Relaxed structures from a DFT study of these cases:
- a 2-atom Au cluster on Ir(111)
- a single Au adatom on Ir(111)
- a 3-atom Au cluster on Ir(111)
- a 4-atom Au cluster on Ir(111)
- a 5-atom Au cluster on Ir(111)
- a 6-atom Au cluster on Ir(111)

They can include metastable forms and reference structures, such as a clean host or a free molecule. Learned potentials proposed many of the starting structures, and made any amorphous part.

A slab (Au3Ir64), relaxed in PBEsol with the first 32 atoms held:
67
Lattice="10.834 0 0 5.417 9.3825 0 0 0 25.0764" pbc="T T F"
Ir 1.355 0.782 1.998
Ir 4.063 0.782 1.998
Ir 6.772 0.782 1.998
Ir 9.48 0.782 1.998
Ir 2.708 3.127 1.998
Ir 5.417 3.127 1.998
Ir 8.125 3.127 1.998
Ir 10.834 3.127 1.998
Ir 4.063 5.473 1.998
Ir 6.772 5.473 1.998
Ir 9.48 5.473 1.998
Ir 12.188 5.473 1.998
Ir 5.417 7.819 1.998
Ir 8.125 7.819 1.998
Ir 10.834 7.819 1.998
Ir 13.542 7.819 1.998
Ir 2.708 1.564 4.21
Ir 5.417 1.564 4.21
Ir 8.125 1.564 4.21
Ir 10.834 1.564 4.21
Ir 4.063 3.909 4.21
Ir 6.772 3.909 4.21
Ir 9.48 3.909 4.21
Ir 12.189 3.909 4.21
Ir 5.417 6.255 4.21
Ir 8.125 6.255 4.21
Ir 10.834 6.255 4.21
Ir 13.542 6.255 4.21
Ir 6.772 8.601 4.21
Ir 9.48 8.601 4.21
Ir 12.188 8.601 4.21
Ir 14.897 8.601 4.21
Ir 2.709 0 6.385
Ir 5.417 0 6.385
Ir 1.358 2.352 6.398
Ir 4.063 2.361 6.422
Ir 6.768 2.352 6.398
Ir 9.48 2.352 6.396
Ir 2.709 4.693 6.396
Ir 5.417 4.693 6.396
Ir 8.125 4.69 6.395
Ir 10.835 4.69 6.395
Ir 4.063 7.023 6.4
Ir 6.773 7.024 6.399
Ir 9.48 7.031 6.39
Ir 12.186 7.024 6.399
Ir 5.418 9.381 6.38
Ir 13.542 9.381 6.38
Ir 1.348 0.759 8.555
Ir 4.063 0.751 8.556
Ir 6.778 0.759 8.555
Ir 9.48 0.771 8.552
Ir 2.703 3.086 8.566
Ir 5.423 3.086 8.566
Ir 8.153 3.109 8.574
Ir 10.806 3.109 8.573
Ir 4.063 5.513 8.57
Ir 6.788 5.515 8.567
Ir 9.48 5.483 8.57
Ir 12.172 5.515 8.567
Ir 5.417 7.831 8.552
Ir 8.129 7.826 8.556
Ir 10.831 7.826 8.556
Ir 13.543 7.831 8.552
Au 6.771 3.957 10.744
Au 12.188 3.957 10.744
Au 4.063 3.981 10.812

A slab (Au3Ir64), relaxed in RPBE with the first 32 atoms held:
67
Lattice="10.9924 0 0 5.4962 9.5197 0 0 0 25.4431" pbc="T T F"
Ir 1.375 0.794 2.027
Ir 4.122 0.794 2.027
Ir 6.871 0.794 2.027
Ir 9.619 0.794 2.027
Ir 2.748 3.173 2.027
Ir 5.496 3.173 2.027
Ir 8.244 3.173 2.027
Ir 10.992 3.173 2.027
Ir 4.122 5.553 2.027
Ir 6.871 5.553 2.027
Ir 9.619 5.553 2.027
Ir 12.367 5.553 2.027
Ir 5.496 7.933 2.027
Ir 8.244 7.933 2.027
Ir 10.992 7.933 2.027
Ir 13.74 7.933 2.027
Ir 2.748 1.586 4.272
Ir 5.496 1.586 4.272
Ir 8.244 1.586 4.272
Ir 10.992 1.586 4.272
Ir 4.122 3.966 4.272
Ir 6.871 3.966 4.272
Ir 9.619 3.966 4.272
Ir 12.367 3.966 4.272
Ir 5.496 6.347 4.272
Ir 8.244 6.347 4.272
Ir 10.992 6.347 4.272
Ir 13.74 6.347 4.272
Ir 6.871 8.727 4.272
Ir 9.619 8.727 4.272
Ir 12.367 8.727 4.272
Ir 15.115 8.727 4.272
Ir 2.746 0 6.476
Ir 5.496 -0.001 6.472
Ir 4.112 2.385 6.487
Ir 6.872 2.379 6.47
Ir 9.623 2.381 6.479
Ir 12.364 2.381 6.483
Ir 2.752 4.758 6.481
Ir 5.487 4.767 6.487
Ir 8.245 4.761 6.472
Ir 11.005 4.758 6.497
Ir 6.869 7.142 6.476
Ir 9.621 7.138 6.478
Ir 12.374 7.13 6.497
Ir 15.112 7.141 6.483
Ir 5.499 9.519 6.477
Ir 13.742 9.516 6.479
Ir 1.375 0.779 8.683
Ir 4.129 0.789 8.676
Ir 6.869 0.795 8.674
Ir 9.617 0.794 8.674
Ir 2.766 3.142 8.691
Ir 5.504 3.169 8.673
Ir 8.242 3.173 8.674
Ir 10.973 3.153 8.708
Ir 4.159 5.553 8.691
Ir 6.878 5.55 8.675
Ir 9.597 5.557 8.679
Ir 12.333 5.572 8.683
Ir 5.51 7.939 8.683
Ir 8.246 7.932 8.679
Ir 10.979 7.95 8.679
Ir 13.748 7.96 8.708
Au 12.328 3.881 10.951
Au 13.796 6.423 10.951
Au 13.25 5.043 13.178

A slab (Au3Ir64), relaxed in PBEsol with the first 32 atoms held:
67
Lattice="10.834 0 0 5.417 9.3825 0 0 0 25.0764" pbc="T T F"
Ir 1.355 0.782 1.998
Ir 4.063 0.782 1.998
Ir 6.772 0.782 1.998
Ir 9.48 0.782 1.998
Ir 2.708 3.127 1.998
Ir 5.417 3.127 1.998
Ir 8.125 3.127 1.998
Ir 10.834 3.127 1.998
Ir 4.063 5.473 1.998
Ir 6.772 5.473 1.998
Ir 9.48 5.473 1.998
Ir 12.188 5.473 1.998
Ir 5.417 7.819 1.998
Ir 8.125 7.819 1.998
Ir 10.834 7.819 1.998
Ir 13.542 7.819 1.998
Ir 2.708 1.564 4.21
Ir 5.417 1.564 4.21
Ir 8.125 1.564 4.21
Ir 10.834 1.564 4.21
Ir 4.063 3.909 4.21
Ir 6.772 3.909 4.21
Ir 9.48 3.909 4.21
Ir 12.189 3.909 4.21
Ir 5.417 6.255 4.21
Ir 8.125 6.255 4.21
Ir 10.834 6.255 4.21
Ir 13.542 6.255 4.21
Ir 6.772 8.601 4.21
Ir 9.48 8.601 4.21
Ir 12.188 8.601 4.21
Ir 14.897 8.601 4.21
Ir 2.706 0 6.389
Ir 4.054 2.349 6.397
Ir 6.773 2.345 6.383
Ir 9.483 2.346 6.389
Ir 12.186 2.347 6.395
Ir 2.712 4.689 6.393
Ir 5.41 4.697 6.397
Ir 8.126 4.692 6.386
Ir 10.843 4.689 6.405
Ir 6.77 7.039 6.389
Ir 9.483 7.035 6.391
Ir 12.195 7.03 6.406
Ir 14.894 7.039 6.395
Ir 5.419 9.381 6.391
Ir 10.834 9.382 6.386
Ir 13.544 9.38 6.389
Ir 1.356 0.769 8.563
Ir 4.069 0.777 8.554
Ir 6.77 0.784 8.553
Ir 9.478 0.783 8.553
Ir 2.728 3.097 8.568
Ir 5.425 3.123 8.552
Ir 8.123 3.127 8.553
Ir 10.814 3.107 8.584
Ir 4.099 5.471 8.568
Ir 6.779 5.47 8.554
Ir 9.459 5.476 8.56
Ir 12.155 5.492 8.556
Ir 5.429 7.824 8.563
Ir 8.127 7.818 8.557
Ir 10.822 7.835 8.56
Ir 13.55 7.846 8.584
Au 12.159 3.841 10.755
Au 13.587 6.314 10.755
Au 13.091 4.952 12.914

A slab (Au4Ir64), relaxed in r2SCAN+rVV10 with the first 32 atoms held:
68
Lattice="10.8442 0 0 5.4221 9.3913 0 0 0 25.1" pbc="T T F"
Ir 1.356 0.783 2
Ir 4.067 0.783 2
Ir 6.778 0.783 2
Ir 9.489 0.783 2
Ir 2.711 3.13 2
Ir 5.422 3.13 2
Ir 8.133 3.13 2
Ir 10.844 3.13 2
Ir 4.067 5.478 2
Ir 6.778 5.478 2
Ir 9.489 5.478 2
Ir 12.2 5.478 2
Ir 5.422 7.826 2
Ir 8.133 7.826 2
Ir 10.844 7.826 2
Ir 13.555 7.826 2
Ir 2.711 1.565 4.214
Ir 5.422 1.565 4.214
Ir 8.133 1.565 4.214
Ir 10.844 1.565 4.214
Ir 4.067 3.913 4.214
Ir 6.778 3.913 4.214
Ir 9.489 3.913 4.214
Ir 12.2 3.913 4.214
Ir 5.422 6.261 4.214
Ir 8.133 6.261 4.214
Ir 10.844 6.261 4.214
Ir 13.555 6.261 4.214
Ir 6.778 8.609 4.214
Ir 9.489 8.609 4.214
Ir 12.2 8.609 4.214
Ir 14.911 8.609 4.214
Ir 0.011 0.002 6.415
Ir 5.41 0.002 6.415
Ir 8.133 0.004 6.388
Ir 1.357 2.343 6.402
Ir 4.064 2.342 6.402
Ir 6.778 2.347 6.396
Ir 9.487 2.347 6.396
Ir 2.711 4.69 6.388
Ir 5.429 4.697 6.394
Ir 8.133 4.698 6.4
Ir 10.836 4.697 6.394
Ir 4.069 7.046 6.388
Ir 6.782 7.045 6.414
Ir 9.484 7.045 6.414
Ir 12.197 7.046 6.388
Ir 8.133 9.382 6.416
Ir 8.133 7.811 8.547
Ir 1.302 0.812 8.576
Ir 4.119 0.812 8.576
Ir 6.798 0.786 8.572
Ir 9.467 0.786 8.572
Ir 5.43 3.139 8.567
Ir 8.133 3.118 8.575
Ir 10.835 3.139 8.568
Ir 2.711 3.175 8.58
Ir 6.748 5.439 8.583
Ir 9.517 5.439 8.582
Ir 4.063 5.481 8.557
Ir 12.203 5.48 8.557
Ir 5.371 7.815 8.587
Ir 10.894 7.815 8.586
Ir 13.555 7.825 8.56
Au 2.712 1.63 10.785
Au 8.134 6.187 10.791
Au 6.699 8.595 10.826
Au 9.569 8.594 10.826

A slab (Au4Ir64), relaxed in r2SCAN+rVV10 with the first 32 atoms held:
68
Lattice="10.8442 0 0 5.4221 9.3913 0 0 0 25.1" pbc="T T F"
Ir 1.356 0.783 2
Ir 4.067 0.783 2
Ir 6.778 0.783 2
Ir 9.489 0.783 2
Ir 2.711 3.13 2
Ir 5.422 3.13 2
Ir 8.133 3.13 2
Ir 10.844 3.13 2
Ir 4.067 5.478 2
Ir 6.778 5.478 2
Ir 9.489 5.478 2
Ir 12.2 5.478 2
Ir 5.422 7.826 2
Ir 8.133 7.826 2
Ir 10.844 7.826 2
Ir 13.555 7.826 2
Ir 2.711 1.565 4.214
Ir 5.422 1.565 4.214
Ir 8.133 1.565 4.214
Ir 10.844 1.565 4.214
Ir 4.067 3.913 4.214
Ir 6.778 3.913 4.214
Ir 9.489 3.913 4.214
Ir 12.2 3.913 4.214
Ir 5.422 6.261 4.214
Ir 8.133 6.261 4.214
Ir 10.844 6.261 4.214
Ir 13.555 6.261 4.214
Ir 6.778 8.609 4.214
Ir 9.489 8.609 4.214
Ir 12.2 8.609 4.214
Ir 14.911 8.609 4.214
Ir 8.133 -0.001 6.399
Ir 10.829 0.003 6.407
Ir 4.066 2.348 6.383
Ir 6.785 2.346 6.401
Ir 9.49 2.348 6.4
Ir 12.191 2.351 6.395
Ir 5.426 4.699 6.396
Ir 8.139 4.688 6.431
Ir 10.836 4.699 6.417
Ir 13.549 4.701 6.393
Ir 6.777 7.043 6.395
Ir 9.487 7.043 6.404
Ir 12.198 7.043 6.401
Ir 14.907 7.048 6.396
Ir 8.131 9.383 6.393
Ir 10.851 9.388 6.401
Ir 9.517 0.749 8.577
Ir 1.362 0.786 8.561
Ir 4.061 0.789 8.559
Ir 6.747 0.768 8.582
Ir 2.718 3.125 8.56
Ir 5.399 3.131 8.563
Ir 8.101 3.127 8.573
Ir 10.882 3.104 8.584
Ir 4.066 5.474 8.563
Ir 6.724 5.479 8.581
Ir 9.495 5.48 8.551
Ir 12.251 5.471 8.579
Ir 5.416 7.825 8.573
Ir 13.563 7.819 8.581
Ir 8.112 7.872 8.579
Ir 10.859 7.861 8.58
Au 8.168 1.524 10.769
Au 8.081 6.299 10.782
Au 10.908 6.267 10.791
Au 9.526 3.874 10.874

A slab (Au4Ir64), relaxed in r2SCAN+rVV10 with the first 32 atoms held:
68
Lattice="10.8442 0 0 5.4221 9.3913 0 0 0 25.1" pbc="T T F"
Ir 1.356 0.783 2
Ir 4.067 0.783 2
Ir 6.778 0.783 2
Ir 9.489 0.783 2
Ir 2.711 3.13 2
Ir 5.422 3.13 2
Ir 8.133 3.13 2
Ir 10.844 3.13 2
Ir 4.067 5.478 2
Ir 6.778 5.478 2
Ir 9.489 5.478 2
Ir 12.2 5.478 2
Ir 5.422 7.826 2
Ir 8.133 7.826 2
Ir 10.844 7.826 2
Ir 13.555 7.826 2
Ir 2.711 1.565 4.214
Ir 5.422 1.565 4.214
Ir 8.133 1.565 4.214
Ir 10.844 1.565 4.214
Ir 4.067 3.913 4.214
Ir 6.778 3.913 4.214
Ir 9.489 3.913 4.214
Ir 12.2 3.913 4.214
Ir 5.422 6.261 4.214
Ir 8.133 6.261 4.214
Ir 10.844 6.261 4.214
Ir 13.555 6.261 4.214
Ir 6.778 8.609 4.214
Ir 9.489 8.609 4.214
Ir 12.2 8.609 4.214
Ir 14.911 8.609 4.214
Ir 2.707 0.006 6.41
Ir 5.42 0 6.394
Ir 8.133 0 6.394
Ir 10.846 0.006 6.41
Ir 1.354 2.347 6.397
Ir 4.058 2.346 6.41
Ir 6.777 2.349 6.39
Ir 9.495 2.346 6.41
Ir 5.419 4.694 6.395
Ir 8.134 4.694 6.395
Ir 10.847 4.689 6.41
Ir 13.55 4.689 6.41
Ir 4.067 7.042 6.39
Ir 6.777 7.045 6.396
Ir 9.486 7.042 6.391
Ir 12.198 7.041 6.394
Ir 1.356 0.733 8.566
Ir 4.098 0.764 8.59
Ir 6.778 0.783 8.562
Ir 9.457 0.764 8.591
Ir 5.441 3.135 8.571
Ir 8.114 3.135 8.571
Ir 2.753 3.155 8.566
Ir 10.802 3.155 8.566
Ir 4.08 5.492 8.571
Ir 6.777 5.478 8.568
Ir 9.475 5.492 8.571
Ir 12.2 5.515 8.59
Ir 5.417 7.807 8.571
Ir 8.138 7.807 8.571
Ir 10.845 7.826 8.562
Ir 13.556 7.826 8.562
Au 2.83 1.496 10.791
Au 10.725 1.497 10.791
Au 12.199 4.05 10.791
Au 1.356 2.348 12.857

A slab (Au4Ir64), relaxed in RPBE with the first 32 atoms held:
68
Lattice="10.9924 0 0 5.4962 9.5197 0 0 0 25.4431" pbc="T T F"
Ir 1.375 0.794 2.027
Ir 4.122 0.794 2.027
Ir 6.871 0.794 2.027
Ir 9.619 0.794 2.027
Ir 2.748 3.173 2.027
Ir 5.496 3.173 2.027
Ir 8.244 3.173 2.027
Ir 10.992 3.173 2.027
Ir 4.122 5.553 2.027
Ir 6.871 5.553 2.027
Ir 9.619 5.553 2.027
Ir 12.367 5.553 2.027
Ir 5.496 7.933 2.027
Ir 8.244 7.933 2.027
Ir 10.992 7.933 2.027
Ir 13.74 7.933 2.027
Ir 2.748 1.586 4.272
Ir 5.496 1.586 4.272
Ir 8.244 1.586 4.272
Ir 10.992 1.586 4.272
Ir 4.122 3.966 4.272
Ir 6.871 3.966 4.272
Ir 9.619 3.966 4.272
Ir 12.367 3.966 4.272
Ir 5.496 6.347 4.272
Ir 8.244 6.347 4.272
Ir 10.992 6.347 4.272
Ir 13.74 6.347 4.272
Ir 6.871 8.727 4.272
Ir 9.619 8.727 4.272
Ir 12.367 8.727 4.272
Ir 15.115 8.727 4.272
Ir 0.014 0.003 6.5
Ir 5.483 0.002 6.5
Ir 8.244 0.004 6.47
Ir 1.377 2.373 6.487
Ir 4.12 2.373 6.487
Ir 6.871 2.38 6.478
Ir 9.617 2.38 6.478
Ir 2.748 4.753 6.471
Ir 5.505 4.762 6.478
Ir 8.245 4.763 6.484
Ir 10.984 4.762 6.478
Ir 4.126 7.144 6.471
Ir 6.877 7.143 6.501
Ir 9.612 7.143 6.501
Ir 12.363 7.144 6.471
Ir 8.245 9.509 6.506
Ir 1.32 0.824 8.696
Ir 4.176 0.824 8.697
Ir 6.893 0.797 8.681
Ir 9.596 0.797 8.681
Ir 2.748 3.219 8.693
Ir 5.506 3.183 8.676
Ir 8.244 3.16 8.685
Ir 10.983 3.183 8.676
Ir 6.841 5.512 8.695
Ir 9.648 5.512 8.696
Ir 4.118 5.556 8.667
Ir 12.37 5.556 8.667
Ir 5.444 7.923 8.699
Ir 8.244 7.914 8.672
Ir 11.045 7.923 8.699
Ir 13.741 7.933 8.67
Au 2.749 1.679 10.962
Au 8.244 6.241 10.969
Au 6.779 8.711 11
Au 9.711 8.711 11

A slab (Au4Ir64), relaxed in PBEsol with the first 32 atoms held:
68
Lattice="10.834 0 0 5.417 9.3825 0 0 0 25.0764" pbc="T T F"
Ir 1.355 0.782 1.998
Ir 4.063 0.782 1.998
Ir 6.772 0.782 1.998
Ir 9.48 0.782 1.998
Ir 2.708 3.127 1.998
Ir 5.417 3.127 1.998
Ir 8.125 3.127 1.998
Ir 10.834 3.127 1.998
Ir 4.063 5.473 1.998
Ir 6.772 5.473 1.998
Ir 9.48 5.473 1.998
Ir 12.188 5.473 1.998
Ir 5.417 7.819 1.998
Ir 8.125 7.819 1.998
Ir 10.834 7.819 1.998
Ir 13.542 7.819 1.998
Ir 2.708 1.564 4.21
Ir 5.417 1.564 4.21
Ir 8.125 1.564 4.21
Ir 10.834 1.564 4.21
Ir 4.063 3.909 4.21
Ir 6.772 3.909 4.21
Ir 9.48 3.909 4.21
Ir 12.189 3.909 4.21
Ir 5.417 6.255 4.21
Ir 8.125 6.255 4.21
Ir 10.834 6.255 4.21
Ir 13.542 6.255 4.21
Ir 6.772 8.601 4.21
Ir 9.48 8.601 4.21
Ir 12.188 8.601 4.21
Ir 14.897 8.601 4.21
Ir 0.01 0.001 6.409
Ir 5.407 0.001 6.409
Ir 8.126 0.004 6.384
Ir 1.357 2.341 6.397
Ir 4.06 2.341 6.397
Ir 6.772 2.345 6.392
Ir 9.479 2.345 6.392
Ir 2.709 4.686 6.383
Ir 5.424 4.692 6.389
Ir 8.126 4.694 6.397
Ir 10.827 4.692 6.389
Ir 4.065 7.04 6.383
Ir 6.775 7.038 6.41
Ir 9.476 7.038 6.41
Ir 12.186 7.04 6.383
Ir 8.126 9.375 6.412
Ir 4.059 5.475 8.547
Ir 12.192 5.475 8.547
Ir 8.126 7.805 8.538
Ir 1.3 0.811 8.569
Ir 4.117 0.811 8.569
Ir 6.793 0.785 8.562
Ir 9.458 0.785 8.562
Ir 5.425 3.136 8.558
Ir 8.126 3.116 8.566
Ir 10.826 3.136 8.558
Ir 2.709 3.171 8.573
Ir 6.743 5.434 8.575
Ir 9.508 5.434 8.575
Ir 5.367 7.808 8.579
Ir 10.884 7.808 8.579
Ir 13.543 7.818 8.55
Au 2.709 1.614 10.764
Au 8.126 6.196 10.77
Au 6.704 8.587 10.806
Au 9.547 8.586 10.806

A slab (Au4Ir64), relaxed in RPBE with the first 32 atoms held:
68
Lattice="10.9924 0 0 5.4962 9.5197 0 0 0 25.4431" pbc="T T F"
Ir 1.375 0.794 2.027
Ir 4.122 0.794 2.027
Ir 6.871 0.794 2.027
Ir 9.619 0.794 2.027
Ir 2.748 3.173 2.027
Ir 5.496 3.173 2.027
Ir 8.244 3.173 2.027
Ir 10.992 3.173 2.027
Ir 4.122 5.553 2.027
Ir 6.871 5.553 2.027
Ir 9.619 5.553 2.027
Ir 12.367 5.553 2.027
Ir 5.496 7.933 2.027
Ir 8.244 7.933 2.027
Ir 10.992 7.933 2.027
Ir 13.74 7.933 2.027
Ir 2.748 1.586 4.272
Ir 5.496 1.586 4.272
Ir 8.244 1.586 4.272
Ir 10.992 1.586 4.272
Ir 4.122 3.966 4.272
Ir 6.871 3.966 4.272
Ir 9.619 3.966 4.272
Ir 12.367 3.966 4.272
Ir 5.496 6.347 4.272
Ir 8.244 6.347 4.272
Ir 10.992 6.347 4.272
Ir 13.74 6.347 4.272
Ir 6.871 8.727 4.272
Ir 9.619 8.727 4.272
Ir 12.367 8.727 4.272
Ir 15.115 8.727 4.272
Ir 0.005 0.008 6.496
Ir 2.744 0.008 6.496
Ir 5.493 0.002 6.479
Ir 8.248 0.002 6.479
Ir 1.374 2.38 6.485
Ir 4.113 2.38 6.496
Ir 6.871 2.382 6.473
Ir 9.628 2.38 6.496
Ir 2.744 4.752 6.496
Ir 5.495 4.759 6.477
Ir 8.247 4.759 6.477
Ir 10.998 4.752 6.496
Ir 4.124 7.139 6.473
Ir 6.87 7.143 6.477
Ir 9.617 7.139 6.473
Ir 12.367 7.136 6.479
Ir 1.374 0.743 8.684
Ir 4.154 0.775 8.708
Ir 6.87 0.793 8.673
Ir 9.587 0.775 8.708
Ir 2.792 3.199 8.684
Ir 5.517 3.179 8.68
Ir 8.223 3.179 8.68
Ir 10.948 3.199 8.684
Ir 4.138 5.569 8.68
Ir 6.87 5.553 8.679
Ir 9.603 5.568 8.68
Ir 12.367 5.589 8.708
Ir 5.491 7.912 8.68
Ir 8.25 7.912 8.68
Ir 10.992 7.933 8.673
Ir 13.74 7.933 8.673
Au 2.875 1.513 10.967
Au 10.865 1.513 10.966
Au 12.366 4.114 10.966
Au 1.373 2.381 13.097

A slab (Au4Ir64), relaxed in PBEsol with the first 32 atoms held:
68
Lattice="10.834 0 0 5.417 9.3825 0 0 0 25.0764" pbc="T T F"
Ir 1.355 0.782 1.998
Ir 4.063 0.782 1.998
Ir 6.772 0.782 1.998
Ir 9.48 0.782 1.998
Ir 2.708 3.127 1.998
Ir 5.417 3.127 1.998
Ir 8.125 3.127 1.998
Ir 10.834 3.127 1.998
Ir 4.063 5.473 1.998
Ir 6.772 5.473 1.998
Ir 9.48 5.473 1.998
Ir 12.188 5.473 1.998
Ir 5.417 7.819 1.998
Ir 8.125 7.819 1.998
Ir 10.834 7.819 1.998
Ir 13.542 7.819 1.998
Ir 2.708 1.564 4.21
Ir 5.417 1.564 4.21
Ir 8.125 1.564 4.21
Ir 10.834 1.564 4.21
Ir 4.063 3.909 4.21
Ir 6.772 3.909 4.21
Ir 9.48 3.909 4.21
Ir 12.189 3.909 4.21
Ir 5.417 6.255 4.21
Ir 8.125 6.255 4.21
Ir 10.834 6.255 4.21
Ir 13.542 6.255 4.21
Ir 6.772 8.601 4.21
Ir 9.48 8.601 4.21
Ir 12.188 8.601 4.21
Ir 14.897 8.601 4.21
Ir 2.707 0.007 6.406
Ir 5.415 0.001 6.389
Ir 8.128 0.001 6.389
Ir 10.837 0.006 6.406
Ir 1.355 2.346 6.397
Ir 4.056 2.345 6.406
Ir 6.772 2.348 6.387
Ir 9.487 2.345 6.406
Ir 2.705 4.686 6.406
Ir 5.416 4.69 6.39
Ir 8.128 4.69 6.39
Ir 10.839 4.686 6.406
Ir 4.065 7.036 6.387
Ir 6.772 7.039 6.39
Ir 9.478 7.036 6.387
Ir 12.189 7.035 6.389
Ir 1.354 0.733 8.56
Ir 4.093 0.764 8.585
Ir 6.771 0.782 8.552
Ir 9.449 0.764 8.585
Ir 5.436 3.133 8.561
Ir 8.106 3.133 8.561
Ir 2.751 3.152 8.56
Ir 10.791 3.152 8.56
Ir 4.077 5.487 8.561
Ir 6.771 5.473 8.558
Ir 9.465 5.487 8.561
Ir 12.188 5.508 8.585
Ir 5.412 7.799 8.561
Ir 8.13 7.799 8.561
Ir 10.834 7.819 8.552
Ir 13.542 7.819 8.552
Au 2.812 1.503 10.773
Au 10.73 1.503 10.773
Au 12.188 4.029 10.773
Au 1.354 2.346 12.841

A slab (Au5Ir64), relaxed in r2SCAN+rVV10 with the first 32 atoms held:
69
Lattice="10.8442 0 0 5.4221 9.3913 0 0 0 25.1" pbc="T T F"
Ir 1.356 0.783 2
Ir 4.067 0.783 2
Ir 6.778 0.783 2
Ir 9.489 0.783 2
Ir 2.711 3.13 2
Ir 5.422 3.13 2
Ir 8.133 3.13 2
Ir 10.844 3.13 2
Ir 4.067 5.478 2
Ir 6.778 5.478 2
Ir 9.489 5.478 2
Ir 12.2 5.478 2
Ir 5.422 7.826 2
Ir 8.133 7.826 2
Ir 10.844 7.826 2
Ir 13.555 7.826 2
Ir 2.711 1.565 4.214
Ir 5.422 1.565 4.214
Ir 8.133 1.565 4.214
Ir 10.844 1.565 4.214
Ir 4.067 3.913 4.214
Ir 6.778 3.913 4.214
Ir 9.489 3.913 4.214
Ir 12.2 3.913 4.214
Ir 5.422 6.261 4.214
Ir 8.133 6.261 4.214
Ir 10.844 6.261 4.214
Ir 13.555 6.261 4.214
Ir 6.778 8.609 4.214
Ir 9.489 8.609 4.214
Ir 12.2 8.609 4.214
Ir 14.911 8.609 4.214
Ir 8.133 0 6.402
Ir 10.835 0.001 6.394
Ir 6.777 2.346 6.403
Ir 12.195 2.35 6.389
Ir 4.07 2.351 6.389
Ir 9.483 2.351 6.415
Ir 5.427 4.696 6.403
Ir 8.138 4.692 6.43
Ir 10.838 4.698 6.415
Ir 13.55 4.702 6.394
Ir 6.779 7.039 6.403
Ir 9.489 7.044 6.403
Ir 12.199 7.043 6.402
Ir 14.907 7.045 6.398
Ir 8.132 9.386 6.389
Ir 10.852 9.386 6.401
Ir 9.519 0.744 8.582
Ir 1.36 0.785 8.558
Ir 4.06 0.786 8.557
Ir 6.754 0.755 8.581
Ir 2.711 3.125 8.558
Ir 5.374 3.12 8.583
Ir 8.134 3.111 8.552
Ir 10.887 3.105 8.59
Ir 4.055 5.48 8.569
Ir 6.723 5.51 8.582
Ir 9.505 5.487 8.552
Ir 12.248 5.471 8.582
Ir 5.414 7.835 8.57
Ir 13.564 7.82 8.584
Ir 8.118 7.873 8.582
Ir 10.857 7.86 8.581
Au 8.15 1.502 10.795
Au 6.698 3.901 10.822
Au 8.105 6.337 10.821
Au 10.909 6.28 10.794
Au 9.577 3.863 10.898

A slab (Au5Ir64), relaxed in r2SCAN+rVV10 with the first 32 atoms held:
69
Lattice="10.8442 0 0 5.4221 9.3913 0 0 0 25.1" pbc="T T F"
Ir 1.356 0.783 2
Ir 4.067 0.783 2
Ir 6.778 0.783 2
Ir 9.489 0.783 2
Ir 2.711 3.13 2
Ir 5.422 3.13 2
Ir 8.133 3.13 2
Ir 10.844 3.13 2
Ir 4.067 5.478 2
Ir 6.778 5.478 2
Ir 9.489 5.478 2
Ir 12.2 5.478 2
Ir 5.422 7.826 2
Ir 8.133 7.826 2
Ir 10.844 7.826 2
Ir 13.555 7.826 2
Ir 2.711 1.565 4.214
Ir 5.422 1.565 4.214
Ir 8.133 1.565 4.214
Ir 10.844 1.565 4.214
Ir 4.067 3.913 4.214
Ir 6.778 3.913 4.214
Ir 9.489 3.913 4.214
Ir 12.2 3.913 4.214
Ir 5.422 6.261 4.214
Ir 8.133 6.261 4.214
Ir 10.844 6.261 4.214
Ir 13.555 6.261 4.214
Ir 6.778 8.609 4.214
Ir 9.489 8.609 4.214
Ir 12.2 8.609 4.214
Ir 14.911 8.609 4.214
Ir 5.432 0.003 6.409
Ir 8.131 -0.001 6.392
Ir 10.834 0.001 6.396
Ir 9.483 2.345 6.395
Ir 1.359 2.35 6.388
Ir 4.068 2.352 6.399
Ir 6.767 2.354 6.415
Ir 2.714 4.695 6.399
Ir 5.43 4.7 6.415
Ir 8.128 4.687 6.428
Ir 10.839 4.699 6.395
Ir 4.069 7.033 6.415
Ir 6.777 7.045 6.402
Ir 9.487 7.043 6.395
Ir 12.201 7.045 6.398
Ir 8.134 9.383 6.392
Ir 6.756 0.744 8.577
Ir 1.358 0.783 8.557
Ir 4.059 0.773 8.566
Ir 9.517 0.766 8.578
Ir 2.674 3.108 8.582
Ir 5.413 3.088 8.575
Ir 8.165 3.134 8.581
Ir 10.858 3.132 8.561
Ir 4.016 5.506 8.575
Ir 6.785 5.487 8.55
Ir 9.54 5.479 8.58
Ir 12.189 5.48 8.567
Ir 10.848 7.825 8.574
Ir 13.544 7.83 8.58
Ir 5.413 7.863 8.585
Ir 8.153 7.869 8.58
Au 8.122 1.515 10.769
Au 4.009 3.863 10.787
Au 5.407 6.312 10.826
Au 8.205 6.301 10.787
Au 6.805 3.878 10.938
